Relaxed structures: amorphous Si55H45 at 2.145 g/cm³

A learned potential made each cell by melting and quenching, and DFT then relaxed it at 0 K.

A cell of the glass, at a fixed density (H66Si81), relaxed in r2SCAN+rVV10:
147
Lattice="12.1927 0 0 0 12.1927 0 0 0 12.1927" pbc="T T T"
Si 1.581 9.552 0.094
Si 4.636 11.885 0.097
Si 6.422 6.506 0.158
Si 9.9 9.709 0.244
Si 7.929 2.96 0.344
Si 8.327 5.246 0.274
H 11.476 4.946 0.395
H 6.749 7.933 0.393
Si 11.275 1.143 0.457
H 1.447 6.366 0.534
H 0.976 3.629 0.551
H 3.215 2.838 0.689
Si 2.38 4.058 0.749
H 11.489 7.425 0.654
H 4.488 8.658 0.885
H 4.68 4.305 0.985
Si 0.744 7.594 0.965
H 6.28 9.786 1.086
Si 11.198 11.224 1.428
Si 1.872 0.775 1.695
Si 11.206 4.826 1.839
Si 5.375 5.328 1.821
Si 6.981 10.915 1.766
H 3.291 1.012 2.011
H 2.48 4.79 2.024
Si 1.21 10.806 1.97
Si 5.511 0.437 2.143
H 3.037 7.3 2.072
Si 10.861 2.564 2.226
Si 9.283 6.075 2.151
Si 9.462 8.395 2.178
Si 7.105 2.122 2.274
H 0.286 5.212 2.488
H 6.498 8.26 2.574
H 3.691 2.868 2.795
Si 4.02 6.694 3.007
Si 9.09 1.478 3.243
Si 0.612 1.921 3.236
Si 1.081 7.875 3.216
Si 9.863 11.525 3.226
H 8.481 5.545 3.277
Si 6.248 3.927 3.395
Si 8.241 9.933 3.388
H 1.368 3.161 3.544
Si 5.476 8.323 3.648
H 1.38 6.539 3.786
Si 11.131 8.381 3.796
Si 2.136 9.835 3.825
Si 4.317 2.952 4.148
H 3.364 6.034 4.152
H 7.27 4.448 4.303
H 11.53 5.069 4.329
Si 4.392 10.238 4.298
Si 4.828 0.555 4.416
H 10.827 11.483 4.352
H 9.321 3.875 4.625
H 8.081 7.489 4.572
H 9.14 1.641 4.713
H 1.673 4.813 4.693
Si 10.99 6.345 4.847
H 6.203 7.949 4.879
H 5.803 6.015 5.055
Si 0.238 0.757 5.192
H 7.295 2.581 5.333
H 11.424 3.037 5.364
Si 2.656 3.962 5.423
Si 8.786 6.489 5.388
H 8.014 5.24 5.467
H 1.805 7.444 5.495
H 11.026 0.875 5.621
Si 7.691 10.042 5.616
Si 0.889 10.761 5.553
H 6.214 10.195 5.698
Si 6.632 1.328 5.756
Si 10.051 3.376 5.803
Si 11.138 9.563 5.81
H 9.986 10.475 5.988
H 11.791 6.638 6.067
Si 3.429 0.628 6.297
Si 1.676 2.087 6.359
H 9.319 2.262 6.446
H 6.474 4.206 6.425
Si 5.8 5.519 6.444
H 8.077 8.886 6.463
Si 4.077 9.311 6.451
Si 8.187 12.018 6.641
H 9.61 0.231 6.717
Si 2.671 7.501 6.696
Si 3.587 5.403 6.994
H 0.844 5.52 7.034
Si 2.54 10.908 7.123
H 6.515 6.484 7.321
H 11.377 1.768 7.426
Si 9.352 6.843 7.523
Si 5.182 1.441 7.552
Si 10.247 4.746 7.626
Si 11.063 8.299 7.752
H 11.647 10.823 7.91
H 7.773 11.613 8.021
H 5.726 3.94 8.244
Si 0.327 4.79 8.234
Si 1.09 8.016 8.311
Si 5.459 9.554 8.315
H 3.442 5.113 8.443
Si 1.626 2.894 8.472
H 8.257 6.971 8.5
H 7.827 1.326 8.726
Si 11.026 1.396 8.811
H 1.159 9.362 8.944
Si 5.465 11.808 8.914
H 10.657 9.044 8.98
Si 3.793 2.458 9.084
Si 8.686 4.169 9.192
H 8.584 9.314 9.212
Si 11.106 11.332 9.194
H 5.043 6.919 9.386
H 9.71 10.899 9.447
Si 2.419 11.012 9.39
Si 8.96 1.921 9.482
Si 6.401 4.117 9.54
Si 7.237 8.864 9.621
H 3.091 7.961 9.745
Si 0.823 6.393 9.835
Si 3.83 9.24 9.902
H 4.231 3.545 9.998
H 2.35 4.389 9.951
H 7.296 7.435 10.012
Si 0.323 2.368 10.238
H 9.797 6.982 10.244
Si 3.662 0.503 10.304
Si 5.223 5.921 10.467
Si 9.665 5.568 10.692
H 2.21 6.503 10.744
H 11.003 4.997 10.835
Si 0.583 11.002 10.761
H 12.073 3.631 10.876
H 6.843 9.562 10.876
Si 6.48 12.176 10.92
Si 3.058 5.166 11.007
H 12.173 6.725 10.992
Si 6.223 2.373 11.122
H 10.415 8.948 11.266
Si 1.181 0.864 11.687
Si 9.255 1.297 11.671
H 4.976 2.643 11.895
Si 3.904 9.664 12.149
Si 8.316 11.42 12.13

A cell of the glass, at a fixed density (H66Si80), relaxed in r2SCAN+rVV10:
146
Lattice="12.1438 0 0 0 12.1438 0 0 0 12.1438" pbc="T T T"
Si 2.585 8.538 0.025
H 11.62 2.781 0.423
Si 12.084 11.299 0.371
Si 1.547 0.814 0.491
H 7.182 5.534 0.525
H 10.642 5.208 0.554
Si 5.736 5.733 0.641
H 10.315 7.634 0.659
Si 6.268 12.02 0.663
H 3.318 3.413 0.807
H 2.869 0.282 0.885
H 8.78 3.823 0.89
H 3.799 8.359 0.854
Si 8.387 0.723 1.035
H 7.75 7.679 0.999
H 3.575 6.274 1.1
H 5.487 7.105 1.146
H 9.076 10.217 1.05
H 4.013 10.566 1.346
H 6.731 3.213 1.403
Si 0.869 9.451 1.41
Si 0.487 2.607 1.528
H 4.068 1.635 1.625
H 5.308 4.714 1.618
H 8.706 6.032 1.578
Si 10.437 0.078 1.747
Si 0.965 4.829 1.655
H 6.506 9.443 1.932
H 5.559 11.99 1.954
H 1.128 0.117 2.281
Si 7.531 2.377 2.336
Si 2.875 5.843 2.318
Si 7.45 8.342 2.288
Si 11.506 8.226 2.653
Si 9.417 5.539 2.777
Si 3.727 10.228 2.757
H 7.091 4.587 2.866
H 3.568 8.775 2.9
Si 11.091 1.895 3.025
Si 4.046 2.029 3.039
Si 11.631 5.96 2.965
H 2.536 7.047 3.114
Si 1.657 11.173 3.166
Si 9.424 9.038 3.261
Si 9.308 3.317 3.448
H 7.008 10.662 3.359
Si 4.035 4.323 3.493
H 4.875 7.646 3.692
H 4.804 10.712 3.657
Si 10.193 11.152 3.701
Si 6.089 1.49 3.879
H 8.809 6.323 3.897
Si 6.266 7.201 3.939
Si 6.208 4.885 4.017
H 11.646 1.268 4.248
Si 2.549 0.89 4.36
H 1.562 7.977 4.528
Si 6.962 11.612 4.495
H 0.178 3.245 4.774
Si 0.237 8.59 4.796
Si 0.096 10.858 4.787
H 3.139 9.65 5.005
H 3.561 7.245 5.119
Si 8.996 0.329 5.176
Si 11.442 5.505 5.225
Si 1.389 2.601 5.365
Si 6.392 3.078 5.503
Si 9.47 4.287 5.541
Si 2.854 4.398 5.456
Si 9.093 8.798 5.536
Si 3.446 8.503 5.903
Si 7.117 7.795 6.001
H 0.362 11.724 5.965
H 10.991 1.743 6.109
Si 10.858 7.514 6.132
Si 3.549 0.04 6.26
Si 5.607 11.151 6.263
Si 1.238 5.719 6.465
Si 7.96 5.721 6.647
Si 9.527 10.755 6.641
Si 4.554 3.661 6.795
Si 10.078 2.577 6.926
H 2.564 11.265 6.924
Si 7.842 2.131 7.092
Si 5.399 8.987 7.054
H 10.945 10.607 7.072
Si 1.687 7.912 7.25
Si 1.372 2.157 7.616
H 11.101 7.399 7.581
H 0.795 8.998 7.727
Si 3.655 1.812 7.776
Si 6.009 5.103 7.783
Si 6.716 0.237 7.86
H 10.809 0.55 8.019
H 3.534 5.866 8.134
Si 0.948 4.321 8.26
H 5.768 6.464 8.33
Si 8.137 10.7 8.446
H 0.626 11.285 8.356
Si 0.046 0.492 8.566
Si 10.898 3.889 8.64
Si 9.139 5.376 8.657
H 7.546 9.35 8.682
Si 7.494 3.726 8.766
H 10.992 9.172 8.805
Si 3.035 7.073 8.854
H 4.27 11.445 9.128
Si 4.944 0.628 9.247
Si 4.685 8.617 9.238
H 11.959 7.011 9.343
H 1.773 4.675 9.438
H 5.109 5.248 9.711
H 2.167 10.537 9.701
H 2.341 0.886 9.784
H 10.935 2.951 9.785
H 10.727 11.148 9.755
Si 11.562 8.337 9.888
H 12.075 0.727 10.02
H 5.76 7.995 10.058
H 6.155 10.472 10.231
Si 9.345 11.391 10.212
H 0.806 2.773 10.355
H 0.631 8.984 10.434
Si 3.287 10.027 10.533
H 7.142 6.653 10.649
Si 1.97 1.954 10.736
Si 7.264 2.676 10.72
Si 8.587 6.314 10.666
H 11.956 4.743 10.789
H 9.988 3.689 11.037
Si 4.399 5.231 11.005
Si 2.488 6.538 10.973
Si 9.095 1.343 11.095
H 11.692 10.941 11.144
H 10.488 1.829 11.209
Si 5.401 1.471 11.332
H 3.902 11.148 11.292
Si 9.893 8.01 11.424
Si 3.763 3.108 11.563
Si 6.429 10.061 11.635
H 7.288 3.778 11.714
Si 0.547 5.64 11.7
Si 8.702 9.878 11.789
H 11.942 6.897 11.906
Si 9.457 4.635 12.01
H 5.557 8.95 12.055

A cell of the glass, at a fixed density (H66Si81), relaxed in r2SCAN+rVV10:
147
Lattice="12.1927 0 0 0 12.1927 0 0 0 12.1927" pbc="T T T"
H 2.613 7.878 0.079
H 7.172 8.926 0.092
Si 11.888 1.981 0.207
H 5.071 7.799 0.221
Si 8.064 11.915 0.24
Si 0.776 12.186 0.549
H 9.02 7.024 0.7
Si 4.42 5.237 0.798
Si 9.797 10.44 0.829
Si 4.345 1.32 0.864
H 3.348 10.613 0.89
H 6.799 11.473 0.874
Si 8.608 3.887 0.958
Si 3.189 3.314 1.208
H 3.887 8.941 1.368
H 9.018 9.316 1.422
H 5.693 1.183 1.465
Si 0.22 5.257 1.481
Si 2.864 11.875 1.487
Si 10.737 3.667 1.795
Si 11.753 7.392 2.004
Si 11.746 10.819 2.037
H 7.653 4.022 2.077
H 7.265 6.138 2.053
Si 5.825 6.28 2.315
H 3.086 6.924 2.382
H 5.597 7.739 2.436
H 7.019 9.791 2.415
Si 3.12 8.407 2.502
H 5.136 11.247 2.477
H 9.133 1.196 2.622
H 6.604 2.363 2.654
H 10.449 7.658 2.656
Si 1.567 3.793 2.752
Si 0.905 9.054 2.794
H 9.101 6.254 2.922
H 8.333 8.448 3.102
H 3.696 2.48 3.225
Si 6.046 10.426 3.33
Si 11.936 2.567 3.477
Si 9.87 5.096 3.455
Si 2.172 11.987 3.667
Si 12.058 0.299 3.755
H 3.726 4.727 3.808
Si 6.494 3.108 3.931
Si 10.237 10.724 3.916
Si 9.143 0.582 3.99
H 2.03 4.38 4.031
Si 5.164 4.956 4.022
H 2.438 6.425 4.204
H 7.378 6.54 4.286
Si 4.468 9.002 4.286
Si 3.462 1.547 4.357
Si 8.246 7.742 4.393
Si 7.046 12.042 4.681
Si 8.457 3.888 4.871
H 3.764 10.147 4.936
Si 11.48 5.707 4.999
Si 0.881 8.941 5.12
Si 1.403 6.683 5.221
Si 5.581 1.508 5.279
Si 9.744 2.142 5.658
Si 11.626 3.457 5.674
Si 10.135 7.48 5.673
Si 1.968 10.896 5.656
H 3.166 4.202 5.82
Si 10.967 9.606 5.855
Si 0.108 0.07 6.024
H 0.969 1.277 6.201
Si 2.861 2.782 6.19
Si 5.559 5.638 6.152
Si 4.906 7.82 6.226
Si 7.03 8.61 6.157
H 4.984 11.307 6.402
H 1.959 6.172 6.506
H 7.028 9.974 6.712
Si 7.671 4.892 6.812
H 8.934 10.882 6.838
Si 7.724 11.763 6.833
Si 3.713 11.012 7.121
Si 4.798 2.255 7.344
H 7.775 7.885 7.277
Si 0.941 2.956 7.359
Si 9.038 6.6 7.425
Si 8.71 1.539 7.59
H 10.216 5.5 7.611
H 0.548 8.086 7.643
Si 11.147 11.069 7.654
Si 4.667 4.491 7.849
H 0.159 5.63 7.754
Si 3.701 8.849 7.913
H 3.542 12.012 8.201
H 1.246 4.079 8.304
H 3.311 4.915 8.271
H 9.347 9.139 8.275
H 2.008 10.357 8.307
Si 1.719 7.821 8.515
Si 8.126 3.49 8.674
H 1.947 6.372 8.684
H 6.649 8.721 8.666
Si 6.476 11.473 8.715
Si 11.306 5.579 8.779
H 9.004 6.958 8.841
H 5.459 10.413 8.817
Si 0.892 11.172 8.837
Si 0.899 1.251 8.852
H 5.657 4.858 8.881
H 5.072 6.925 8.9
Si 9.85 0.213 9.091
H 3.367 2.986 9.171
Si 5.471 1.209 9.252
H 11.097 6.943 9.322
H 4.291 8.949 9.28
H 7.295 6.583 9.483
Si 6.228 7.594 9.531
Si 10.257 3.743 9.726
Si 9.15 9.27 9.739
H 1.387 8.377 9.842
Si 2.611 2.057 10.04
Si 11.274 1.686 10.171
H 0.32 5.477 10.226
Si 8.148 11.251 10.211
H 8.519 8.07 10.343
Si 6.683 2.79 10.355
H 3.964 4.344 10.369
H 3.632 6.895 10.373
H 5.87 5.762 10.523
H 8.821 5.947 10.691
H 3.573 11.319 10.779
Si 4.06 0.527 10.897
Si 5.281 4.511 11.026
H 9.345 1.912 11.12
H 10.17 4.232 11.135
Si 10.867 9.643 11.146
Si 0.746 10.63 11.059
H 10.724 6.447 11.443
H 0.638 7.456 11.372
H 1.77 9.611 11.432
H 5.183 9.96 11.394
Si 1.136 5.298 11.515
Si 5.901 8.67 11.563
Si 1.607 3.111 11.73
Si 3.024 6.578 11.687
Si 11.471 7.622 11.941
Si 8.112 1.986 11.959
H 6.939 6.369 12.046
Si 8.353 5.966 12.092

A cell of the glass, at a fixed density (H66Si81), relaxed in r2SCAN+rVV10:
147
Lattice="12.1927 0 0 0 12.1927 0 0 0 12.1927" pbc="T T T"
H 7.872 11.183 0.022
H 10.992 11.86 0.088
Si 5.111 4.871 0.235
Si 11.931 2.575 0.276
H 11.311 6.321 0.295
Si 1.53 11.327 0.324
Si 9.703 8.979 0.468
Si 9.834 3.537 0.579
Si 6.592 8.089 0.565
Si 4.631 7.009 0.914
H 2.751 3.604 1.143
Si 8.637 1.683 1.241
H 7.691 5.553 1.16
Si 10.745 10.883 1.19
Si 3.039 2.157 1.305
Si 10.513 7.029 1.338
Si 2.316 9.57 1.544
Si 1.028 1.05 1.566
Si 5.63 0.319 1.773
Si 9.015 5.336 1.816
H 11.977 10.478 1.937
Si 8.089 8.923 2.045
H 5.307 9.677 1.997
H 3.704 9.874 1.981
Si 1.3 5.576 2.208
H 4.258 6.869 2.348
Si 6.487 10.522 2.344
Si 5.55 4.084 2.377
H 0.777 4.206 2.436
H 11.549 2.843 2.505
Si 9.747 0.176 2.604
H 3.656 1.981 2.642
Si 6.771 2.129 2.621
H 2.799 11.963 2.819
H 4.183 3.873 2.916
H 2.638 5.62 2.851
H 11.037 0.767 3.115
Si 12.005 7.143 3.083
H 6.16 8.236 3.182
H 8.458 8.132 3.252
H 9.305 2.822 3.365
Si 1.202 8.943 3.444
Si 4.152 11.737 3.398
Si 10.706 3.186 3.667
H 10.913 4.643 3.88
Si 0.898 0.776 3.971
Si 8.512 5.396 4.068
Si 6.221 5.423 4.171
Si 5.342 7.53 4.169
Si 3.112 7.999 4.322
H 2.398 3.509 4.361
H 11.437 6.668 4.366
H 9.334 6.495 4.608
Si 6.843 10.667 4.588
Si 8.836 11.733 4.586
Si 1.477 10.854 4.824
H 8.838 4.227 4.934
H 3.559 5.026 4.867
H 11.4 10.036 4.945
Si 6.563 2.038 4.98
Si 2.474 2.18 5.019
H 7.107 9.269 4.971
Si 3.699 10.108 4.994
Si 4.483 1.072 5.056
H 9.248 8.424 5.232
Si 11.601 2.07 5.401
H 5.679 7.997 5.54
H 6.003 11.286 5.639
Si 3.234 6.205 5.707
H 12.043 8.302 5.702
H 0.388 5.043 5.774
Si 10.436 10.739 5.829
H 0.342 3.109 5.906
Si 6.078 4.035 6.048
H 7.503 6.942 6.029
Si 8.301 1.107 6.154
H 4.31 0.299 6.326
Si 8.571 7.889 6.445
H 4.382 6.466 6.597
Si 1.208 5.917 6.654
H 10.378 5.363 6.804
Si 11.406 0.338 6.895
Si 9.692 2.8 6.926
H 10.08 9.806 6.937
H 5.967 9.365 6.967
Si 12.135 7.767 7.084
Si 1.054 11.251 7.063
Si 3.959 9.559 7.228
Si 2.566 2.416 7.346
H 2.432 9.437 7.298
Si 7.863 4.04 7.532
Si 7.363 9.543 7.502
Si 10.18 6.636 7.567
Si 4.438 3.727 7.692
H 5.347 1.366 7.804
H 6.491 6.259 7.789
Si 7.774 11.769 7.829
H 1.443 5.149 7.943
H 8.331 5.419 7.87
H 3.873 5.059 7.992
H 11.789 3.711 8.102
Si 2.476 0.322 8.326
Si 0.363 9.566 8.442
H 2.83 6.843 8.514
Si 0.986 3.607 8.598
Si 10.398 1.424 8.654
Si 4.013 7.725 8.667
Si 5.846 0.349 8.774
H 5.07 3.333 8.983
Si 4.106 11.067 8.957
Si 6.037 6.761 9.11
H 1.048 6.918 9.404
H 1.411 9.347 9.48
H 1.736 0.51 9.59
Si 7.181 8.724 9.605
Si 9.271 11.886 9.582
Si 7.507 3.374 9.706
Si 10.669 10.044 9.698
H 0.933 2.351 9.788
H 1.182 4.47 9.789
H 10.751 3.541 9.915
H 3.528 5.205 9.911
Si 10.163 6.302 9.884
Si 11.902 1.56 10.372
Si 3.719 9.215 10.407
Si 9.536 4.152 10.54
Si 9.272 8.365 10.458
H 0.172 0.159 10.552
Si 6.481 1.514 10.633
Si 0.135 6.794 10.576
Si 6.601 5.197 10.731
H 2.814 3.125 10.874
H 11.438 10.33 10.931
H 12.189 8.186 11.103
H 3.985 0.258 11.197
Si 3.2 4.534 11.193
Si 5.838 9.634 11.21
H 7.864 5.756 11.275
H 5.922 11.08 11.477
H 2.542 11.627 11.483
Si 8.203 0.299 11.581
H 7.376 7.23 11.838
H 0.483 10.609 11.752
Si 4.658 1.242 12.081
H 0.647 3.721 12.145
Si 1.612 5.941 12.107
Si 2.763 7.98 12.159

A cell of the glass, at a fixed density (H66Si80), relaxed in r2SCAN+rVV10:
146
Lattice="12.1438 0 0 0 12.1438 0 0 0 12.1438" pbc="T T T"
Si 4.885 11.408 0.022
Si 11.018 9.191 0.076
Si 9.875 0.946 0.458
H 9.114 5.88 0.556
H 7.48 7.268 0.606
H 1.844 0.773 0.68
Si 7.786 1.998 0.658
Si 11.43 2.562 0.915
H 5.263 2.801 0.874
Si 6.046 7.522 0.928
H 4.384 10.316 0.899
Si 3.803 2.522 0.955
Si 1.871 8.294 1.024
Si 0.504 5.816 1.105
Si 4.851 5.593 1.152
Si 11.231 11.208 1.248
Si 6.382 0.296 1.421
H 3.709 1.132 1.437
H 2.621 9.529 1.363
H 2.858 11.475 1.607
H 7.809 3.014 1.743
Si 2.727 6.26 1.698
Si 11.826 7.868 1.702
H 7.453 5.268 1.79
Si 7.638 10.536 2.023
H 5.301 4.684 2.229
Si 11.281 4.443 2.27
H 8.942 8.133 2.283
H 9.166 2.144 2.812
Si 0.069 1.672 2.914
Si 2.893 3.404 2.885
Si 6.135 8.868 2.851
Si 3.269 11.44 3.024
Si 10.085 7.827 3.212
Si 7.652 5.283 3.253
H 0.857 9.457 3.327
Si 5.28 0.416 3.44
H 2.862 1.99 3.428
Si 12.028 10.58 3.477
Si 10.029 1.323 3.697
Si 0.774 3.702 3.714
Si 9.843 5.578 3.676
Si 3.047 7.269 3.74
Si 4.009 9.39 3.718
H 4.899 1.759 3.923
Si 8.875 11.396 3.855
Si 1.359 0.136 3.973
H 7.206 2.161 3.997
Si 6.726 3.52 4.367
Si 4.471 4.027 4.422
Si 6.716 7.109 4.367
H 12.037 7.667 4.364
Si 10.229 9.659 4.638
Si 1.124 7.048 4.92
Si 6.86 11.737 4.961
Si 4.609 6.242 5.126
H 6.545 10.333 5.358
Si 0.546 4.909 5.636
Si 9.993 2.464 5.699
Si 10.369 4.76 5.756
H 1.023 10.709 5.777
Si 1.666 1.408 5.865
Si 4.13 10.245 5.88
H 4.6 11.661 5.963
Si 3.532 2.779 6.103
H 6.924 0.444 6.177
Si 8.062 7.529 6.293
H 8.759 2.022 6.364
H 4.503 1.731 6.542
H 2.313 0.369 6.729
Si 6.792 3.848 6.658
H 11.34 0.08 6.81
Si 11.725 1.512 6.841
Si 2.042 10.283 6.774
Si 1.66 8.043 6.865
Si 10.754 9.493 6.898
H 5.388 3.594 7.038
H 11.584 10.697 7.014
H 3.22 3.795 7.142
H 8.976 0.051 7.235
Si 9.819 6.398 7.335
H 7.54 2.825 7.407
Si 4.762 6.686 7.436
H 2.679 7.114 7.417
H 7.685 10.562 7.486
Si 6.963 5.919 7.627
Si 4.973 8.974 7.568
Si 11.788 7.58 7.704
Si 7.237 9.172 7.688
H 9.539 9.745 7.707
Si 0.981 4.465 7.866
H 5.9 12.082 8.064
H 2.925 2.176 8.228
H 1.414 3.107 8.206
H 9.453 3.442 8.165
H 11.717 1.95 8.254
H 11.775 4.621 8.486
H 1.954 5.41 8.467
H 4.389 3.756 8.568
H 0.531 0.117 8.676
Si 9.086 0.227 8.703
H 6.154 2.24 8.685
Si 1.84 11.57 8.704
H 4.193 9.456 8.752
H 7.697 8.672 9.021
H 11.61 10.15 8.968
Si 5.566 0.953 9.088
Si 3.282 1.163 9.242
Si 9.371 2.477 9.292
H 7.773 12.028 9.284
H 6.239 10.582 9.39
H 2.58 7.204 9.549
Si 3.902 6.505 9.637
Si 10.412 10.678 9.665
Si 6.849 5.189 9.835
Si 9.701 6.693 9.797
H 0.161 2.41 9.906
Si 4.707 4.329 9.881
Si 11.995 7.017 9.915
H 10.651 2.615 9.984
H 6.138 0.668 10.427
H 3.04 3.84 10.401
Si 9.385 8.841 10.662
Si 5.957 10.037 10.727
Si 1.951 10.497 10.665
H 5.098 3.173 10.763
H 6.91 6.354 10.773
H 11.063 11.326 10.822
Si 7.968 3.399 10.873
H 3.399 10.265 10.85
Si 0.872 5.314 11.046
H 2.343 5.602 11.036
H 0.251 0.718 11.123
H 9.955 0.785 11.128
Si 2.749 2.503 11.075
Si 4.9 8.043 11.123
Si 0.813 8.649 11.147
Si 0.561 3.038 11.179
Si 9.428 5.09 11.477
H 8.374 11.464 11.479
H 10.836 4.629 11.626
H 3.819 0.149 11.661
H 3.602 8.465 11.733
Si 7.931 10.088 11.889
H 4.998 4.851 12.01
Si 0.926 11.985 12.123

A cell of the glass, at a fixed density (H66Si81), relaxed in r2SCAN+rVV10:
147
Lattice="12.1927 0 0 0 12.1927 0 0 0 12.1927" pbc="T T T"
H 11.823 5.394 0.099
H 0.744 10.206 0.078
Si 8.336 2.248 0.16
Si 10.536 8.162 0.275
H 8 9.812 0.253
Si 2.214 6.244 0.354
Si 1.04 2.995 0.483
H 7.304 1.267 0.593
H 10.965 11.09 0.634
Si 11.395 0.31 0.732
Si 1.447 0.738 0.766
Si 4.663 3.418 0.871
Si 5.102 8.558 1.029
H 10.352 9.448 1.01
Si 8.742 7.025 1.217
Si 0.411 7.418 1.202
H 5.199 0.572 1.272
Si 7.422 8.913 1.268
Si 1.158 9.636 1.389
Si 2.648 4.298 1.479
H 3.814 11.357 1.573
H 9.249 11.569 1.622
Si 9.566 3.593 1.652
Si 5.934 5.122 1.722
Si 3.424 9.949 1.822
H 6.908 11.692 1.87
H 10.897 0.9 2.005
Si 11.791 3.57 2.249
Si 4.689 1.483 2.339
H 8.755 4.643 2.321
Si 4.776 6.896 2.567
H 7.781 9.517 2.571
Si 8.191 11.971 2.57
Si 2.393 1.038 2.812
Si 11.866 5.863 2.799
H 3.318 6.865 2.88
Si 8.303 2.068 3.028
Si 6.26 3.291 3.047
H 10.653 9.677 2.955
H 5.728 9.982 3.006
Si 12.004 10.251 3.174
Si 9.701 6.503 3.288
Si 0.53 2.065 3.773
Si 2.895 4.302 3.782
H 9.878 7.821 3.973
H 7.243 7.989 4.016
H 3.383 2.946 4.117
H 0.389 5.913 4.09
Si 3.109 9.617 4.065
Si 11.613 0.066 4.255
H 10.125 0.169 4.308
Si 5.491 0.433 4.318
H 3.953 5.225 4.275
Si 6.03 7.226 4.447
H 0.823 7.484 4.435
Si 5.982 10.392 4.416
Si 8.233 10.677 4.49
H 1.676 4.576 4.558
Si 1.014 8.925 4.622
H 9.169 9.535 4.553
Si 2.512 11.831 4.623
Si 9.072 5.044 4.981
H 10.57 2.226 5.07
H 0.864 2.573 5.133
Si 9.167 2.729 5.183
Si 5.928 3.596 5.346
H 11.98 4.258 5.444
Si 7.073 1.573 5.472
Si 4.728 8.825 5.485
H 2.544 6.395 5.628
H 8.412 11.547 5.671
Si 6.976 5.6 5.761
Si 3.971 0.799 5.965
H 11.233 8.024 6.046
H 8.991 7.75 6.111
Si 0.733 11.893 6.102
H 2.842 3.881 6.216
Si 11.002 4.992 6.286
H 10.545 9.988 6.382
Si 4.024 3.053 6.514
H 9.73 0.033 6.809
Si 1.257 9.729 6.764
Si 11.853 7.008 6.92
Si 1.886 6.396 6.955
H 6.805 10.321 7.012
Si 7.94 7.27 7.081
H 4.792 6.469 7.25
Si 3.543 9.406 7.34
Si 10.252 10.996 7.428
H 10.885 4.145 7.511
H 1.771 5.016 7.511
H 2.157 2.129 7.577
Si 9.027 2.447 7.603
Si 0.923 1.329 7.723
Si 7.073 1.265 7.748
H 11.999 2.296 7.678
Si 4.073 11.572 7.74
H 0.306 9.221 7.79
H 2.763 7.136 7.87
Si 7.144 9.247 7.985
H 10.196 1.666 8.072
H 11.472 11.42 8.146
H 6.301 2.591 8.165
Si 5.112 3.848 8.395
Si 5.701 6.031 8.376
H 3.938 8.633 8.536
H 2.831 11.927 8.5
H 5.956 8.96 8.821
Si 8.908 6.394 8.948
H 3.449 1.813 9.011
Si 11.078 7.113 9.058
Si 8.946 10.165 9.128
H 1.007 10.756 9.103
Si 5.791 12.125 9.127
Si 8.886 4.106 9.164
H 1.92 8.867 9.162
H 1.767 2.708 9.645
Si 0.955 12.152 9.598
H 11.812 6.102 9.858
H 8.209 6.998 10.12
Si 4.273 1.363 10.161
Si 4.241 5.544 10.197
H 11.835 0.08 10.308
H 7.548 0.714 10.286
Si 10.799 3.334 10.254
Si 1.933 5.658 10.319
Si 1.994 7.975 10.33
Si 10.616 8.985 10.283
Si 0.872 3.619 10.415
H 4.561 9.793 10.414
H 11.666 10.029 10.391
Si 8.703 11.991 10.551
Si 5.152 3.409 10.742
H 6.899 9.504 10.816
Si 5.816 10.499 10.758
Si 7.424 3.805 10.941
Si 2.649 0.034 11.167
H 9.878 5.956 11.202
H 0.903 8.439 11.213
Si 10.196 1.364 11.281
H 3.043 10.804 11.349
H 6.522 6.79 11.437
Si 3.932 7.452 11.556
H 8.344 11.374 11.854
Si 10.477 4.828 11.966
H 5.686 11.193 12.07
Si 7.292 5.754 12.185
